Relaxed structures from a DFT study of these cases:
- Ti (P63/mmc)
- pseudomorphic Ti on bare TaC(100)

They can include metastable forms and reference structures, such as a clean host or a free molecule. Learned potentials proposed many of the starting structures, and made any amorphous part.

Whole layers (C8Ta8Ti, net moment 2.1 μB), relaxed in r2SCAN+rVV10 with the first 4 atoms held:
17
Lattice="2.6203 -1.7468 0 1.7468 2.6203 0 0 0 37.6" pbc="T T F"
Ta 0 0 2
C 2.184 0.437 2
C 0 0 4.227
Ta 2.184 0.437 4.227
Ta 0 0 6.457
C 2.184 0.437 6.453
C 0 0 8.658
Ta 2.184 0.437 8.704
Ta 0 0 10.88
C 2.184 0.437 10.92
C 0 0 13.129
Ta 2.184 0.437 13.125
Ta 0 0 15.341
C 2.184 0.437 15.358
Ta 2.184 0.437 17.483
C 0 0 17.68
Ti 2.184 0.437 20.392

Whole layers (C8Ta8Ti, net moment 1.1 μB), relaxed in r2SCAN+rVV10 with the first 4 atoms held:
17
Lattice="2.6203 -1.7468 0 1.7468 2.6203 0 0 0 37.6" pbc="T T F"
Ta 0 0 2
C 2.184 0.437 2
C 0 0 4.227
Ta 2.184 0.437 4.227
Ta 0 0 6.445
C 2.183 0.437 6.457
C 2.62 -1.747 8.652
Ta 2.183 0.437 8.715
Ta 2.62 -1.747 10.884
C 2.183 0.437 10.916
C 2.62 -1.747 13.134
Ta 2.183 0.437 13.108
C 2.183 0.437 15.349
Ta 2.62 -1.747 15.394
Ta 2.183 0.437 17.516
C 2.62 -1.747 17.598
Ti 0 0 19.636

Whole layers (C8Ta8Ti, net moment 0.8 μB), relaxed in PBEsol with the first 4 atoms held:
17
Lattice="2.6203 -1.7468 0 1.7468 2.6203 0 0 0 37.6" pbc="T T F"
Ta 0 0 2
C 2.184 0.437 2
C 0 0 4.227
Ta 2.184 0.437 4.227
Ta 0 0 6.432
C 2.184 0.437 6.444
C 0 0 8.633
Ta 2.184 0.437 8.686
Ta 0 0 10.856
C 2.184 0.437 10.881
C 0 0 13.092
Ta 2.184 0.437 13.068
Ta 0 0 15.335
C 2.184 0.437 15.298
C 0 0 17.531
Ta 2.184 0.437 17.457
Ti 0 0 19.536

Whole layers (C8Ta8Ti, net moment 0.8 μB), relaxed in rev-vdW-DF2 with the first 4 atoms held:
17
Lattice="2.6203 -1.7468 0 1.7468 2.6203 0 0 0 37.6" pbc="T T F"
Ta 0 0 2
C 2.184 0.437 2
C 0 0 4.227
Ta 2.184 0.437 4.227
Ta 0 0 6.449
C 2.184 0.437 6.465
C 0 0 8.665
Ta 2.184 0.437 8.725
Ta 0 0 10.907
C 2.184 0.437 10.933
Ta 2.184 0.437 13.132
C 0 0 13.16
Ta 0 0 15.422
C 2.184 0.437 15.38
C 0 0 17.633
Ta 2.184 0.437 17.556
Ti 0 0 19.658

Whole layers (C8Ta8Ti, net moment 0.9 μB), relaxed in RPBE with the first 4 atoms held:
17
Lattice="2.6203 -1.7468 0 1.7468 2.6203 0 0 0 37.6" pbc="T T F"
Ta 0 0 2
C 2.184 0.437 2
C 0 0 4.227
Ta 2.184 0.437 4.227
Ta 0 0 6.471
C 2.184 0.437 6.491
C 0 0 8.708
Ta 2.184 0.437 8.774
Ta 0 0 10.971
C 2.184 0.437 11
C 0 0 13.248
Ta 2.184 0.437 13.217
Ta 0 0 15.534
C 2.184 0.437 15.488
Ta 2.184 0.437 17.681
C 0 0 17.77
Ti 0 0 19.819

Whole layers (C8Ta8Ti2), relaxed in r2SCAN+rVV10 with the first 4 atoms held:
18
Lattice="2.6203 -1.7468 0 1.7468 2.6203 0 0 0 37.6" pbc="T T F"
Ta 0 0 2
C 2.184 0.437 2
C 0 0 4.227
Ta 2.184 0.437 4.227
Ta 0 0 6.45
C 2.184 0.437 6.456
C 0 0 8.653
Ta 2.184 0.437 8.715
Ta 0 0 10.882
C 2.184 0.437 10.921
C 0 0 13.131
Ta 2.184 0.437 13.12
Ta 0 0 15.391
C 2.184 0.437 15.35
Ta 2.184 0.437 17.515
C 0 0 17.603
Ti 0 0 19.697
Ti 2.184 0.437 21.312

Whole layers (C8Ta8Ti2, net moment 0.2 μB), relaxed in r2SCAN+rVV10 with the first 4 atoms held:
18
Lattice="2.6203 -1.7468 0 1.7468 2.6203 0 0 0 37.6" pbc="T T F"
Ta 0 0 2
C 2.184 0.437 2
C 0 0 4.227
Ta 2.184 0.437 4.227
Ta 0 0 6.465
C 2.184 0.437 6.452
C 0 0 8.663
Ta 2.183 0.437 8.705
Ta 0 0 10.879
C 2.183 0.437 10.93
C 0 0 13.132
Ta 2.183 0.437 13.153
C 2.183 0.437 15.342
Ta 2.62 -1.747 15.369
Ta 2.184 0.437 17.455
C 0 0 17.808
Ti 3.493 -0.436 19.832
Ti 1.305 -0.87 21.643

Whole layers (C8Ta8Ti2), relaxed in PBEsol with the first 4 atoms held:
18
Lattice="2.6203 -1.7468 0 1.7468 2.6203 0 0 0 37.6" pbc="T T F"
Ta 0 0 2
C 2.184 0.437 2
C 0 0 4.227
Ta 2.184 0.437 4.227
Ta 0 0 6.438
C 2.184 0.437 6.443
C 0 0 8.635
Ta 2.184 0.437 8.686
Ta 0 0 10.855
C 2.184 0.437 10.887
C 0 0 13.09
Ta 2.184 0.437 13.083
Ta 0 0 15.333
C 2.184 0.437 15.303
C 0 0 17.54
Ta 2.184 0.437 17.455
Ti 0 0 19.621
Ti 2.184 0.437 21.21

Whole layers (C8Ta8Ti2), relaxed in rev-vdW-DF2 with the first 4 atoms held:
18
Lattice="2.6203 -1.7468 0 1.7468 2.6203 0 0 0 37.6" pbc="T T F"
Ta 0 0 2
C 2.184 0.437 2
C 0 0 4.227
Ta 2.184 0.437 4.227
Ta 0 0 6.455
C 2.184 0.437 6.463
C 0 0 8.667
Ta 2.184 0.437 8.725
Ta 0 0 10.904
C 2.184 0.437 10.94
Ta 2.184 0.437 13.148
C 0 0 13.157
Ta 0 0 15.418
C 2.184 0.437 15.384
C 0 0 17.644
Ta 2.184 0.437 17.552
Ti 0 0 19.742
Ti 2.184 0.437 21.355

Whole layers (C8Ta8Ti2), relaxed in RPBE with the first 4 atoms held:
18
Lattice="2.6203 -1.7468 0 1.7468 2.6203 0 0 0 37.6" pbc="T T F"
Ta 0 0 2
C 2.184 0.437 2
C 0 0 4.227
Ta 2.184 0.437 4.227
Ta 0 0 6.478
C 2.184 0.437 6.49
C 0 0 8.711
Ta 2.184 0.437 8.776
Ta 0 0 10.969
C 2.184 0.437 11.009
C 0 0 13.246
Ta 2.184 0.437 13.237
Ta 0 0 15.531
C 2.184 0.437 15.492
Ta 2.184 0.437 17.671
C 0 0 17.792
Ti 0 0 19.916
Ti 2.184 0.437 21.596

Whole layers (C8Ta8Ti3, net moment 0.5 μB), relaxed in r2SCAN+rVV10 with the first 4 atoms held:
19
Lattice="2.6203 -1.7468 0 1.7468 2.6203 0 0 0 37.6" pbc="T T F"
Ta 0 0 2
C 2.184 0.437 2
C 0 0 4.227
Ta 2.184 0.437 4.227
Ta 0 0 6.451
C 2.184 0.437 6.456
C 0 0 8.654
Ta 2.183 0.437 8.715
Ta 0 0 10.883
C 2.183 0.437 10.921
C 0 0 13.132
Ta 2.183 0.436 13.121
C 2.183 0.436 15.352
Ta 1.747 2.62 15.39
Ta 2.183 0.436 17.517
C 1.747 2.62 17.603
Ti 1.747 2.62 19.706
Ti 2.183 0.436 21.391
Ti 1.747 2.62 23.02

Whole layers (C8Ta8Ti3), relaxed in PBEsol with the first 4 atoms held:
19
Lattice="2.6203 -1.7468 0 1.7468 2.6203 0 0 0 37.6" pbc="T T F"
Ta 0 0 2
C 2.184 0.437 2
C 0 0 4.227
Ta 2.184 0.437 4.227
Ta 0 0 6.439
C 2.184 0.437 6.442
C 0 0 8.636
Ta 2.184 0.437 8.686
Ta 0 0 10.855
C 2.184 0.437 10.888
C 0 0 13.089
Ta 2.184 0.437 13.085
Ta 0 0 15.332
C 2.184 0.437 15.304
C 0 0 17.544
Ta 2.184 0.437 17.454
Ti 0 0 19.634
Ti 2.184 0.437 21.281
Ti 0 0 22.847

Whole layers (C8Ta8Ti3), relaxed in rev-vdW-DF2 with the first 4 atoms held:
19
Lattice="2.6203 -1.7468 0 1.7468 2.6203 0 0 0 37.6" pbc="T T F"
Ta 0 0 2
C 2.184 0.437 2
C 0 0 4.227
Ta 2.184 0.437 4.227
Ta 0 0 6.456
C 2.184 0.437 6.463
C 0 0 8.668
Ta 2.184 0.437 8.725
Ta 0 0 10.904
C 2.183 0.437 10.941
Ta 2.183 0.436 13.151
C 1.747 2.62 13.157
C 2.183 0.436 15.385
Ta 1.747 2.62 15.416
Ta 2.183 0.436 17.55
C 1.747 2.62 17.646
Ti 1.747 2.62 19.755
Ti 2.183 0.436 21.429
Ti 1.747 2.62 23.027

Whole layers (C8Ta8Ti3), relaxed in RPBE with the first 4 atoms held:
19
Lattice="2.6203 -1.7468 0 1.7468 2.6203 0 0 0 37.6" pbc="T T F"
Ta 0 0 2
C 2.184 0.437 2
C 0 0 4.227
Ta 2.184 0.437 4.227
Ta 0 0 6.479
C 2.184 0.437 6.49
C 0 0 8.712
Ta 2.184 0.437 8.775
Ta 0 0 10.969
C 2.183 0.437 11.01
C 0 0 13.246
Ta 2.183 0.437 13.238
Ta 0 0 15.53
C 2.183 0.437 15.494
Ta 2.183 0.437 17.674
C 0 0 17.794
Ti 0 0 19.927
Ti 2.183 0.437 21.695
Ti 0 0 23.365
